Relaxed structures: Hf7Rh6

In Hf7Rh6, every Hf atom was replaced by V, Nb or W. Each began in the structure of Hf7Rh6, and the atoms and the lattice relaxed within its symmetry.

V7Rh6 (R-3m), spin-polarized, relaxed in PBEsol (Quantum ESPRESSO):
{"group": "R-3m", "cell": {"a": 5.047, "c": 24.38}, "sites": [["Rh", "18h", 0.0056, 0.5028, 0.4116], ["V", "3a", 0, 0, 0], ["V", "6c", 0, 0, 0.1656], ["V", "6c", 0, 0, 0.3542], ["V", "6c", 0, 0, 0.4555]]}

Nb7Rh6 (R-3m), relaxed in PBEsol (Quantum ESPRESSO):
{"group": "R-3m", "cell": {"a": 5.194, "c": 26.393}, "sites": [["Nb", "3a", 0, 0, 0], ["Nb", "6c", 0, 0, 0.1666], ["Nb", "6c", 0, 0, 0.3486], ["Nb", "6c", 0, 0, 0.452], ["Rh", "18h", 0.0053, 0.5027, 0.412]]}

W7Rh6 (R-3m), relaxed in PBEsol (Quantum ESPRESSO):
{"group": "R-3m", "cell": {"a": 5.021, "c": 26.531}, "sites": [["Rh", "18h", 0.0046, 0.5023, 0.4124], ["W", "3a", 0, 0, 0], ["W", "6c", 0, 0, 0.1634], ["W", "6c", 0, 0, 0.3499], ["W", "6c", 0, 0, 0.4526]]}

W7Rh6 (R-3m), held on the lattice of Hf7Rh6, relaxed in r2SCAN (VASP):
{"group": "R-3m", "cell": {"a": 5.424, "c": 26.875}, "sites": [["Rh", "18h", 0.0054, 0.5027, 0.4126], ["W", "3a", 0, 0, 0], ["W", "6c", 0, 0, 0.1629], ["W", "6c", 0, 0, 0.3489], ["W", "6c", 0, 0, 0.4514]]}

W7Rh6 (R-3m), held on the lattice of Hf7Rh6, relaxed in PBEsol (Quantum ESPRESSO):
{"group": "R-3m", "cell": {"a": 5.382, "c": 26.824}, "sites": [["Rh", "18h", 0.0052, 0.5026, 0.4128], ["W", "3a", 0, 0, 0], ["W", "6c", 0, 0, 0.1632], ["W", "6c", 0, 0, 0.3487], ["W", "6c", 0, 0, 0.4515]]}
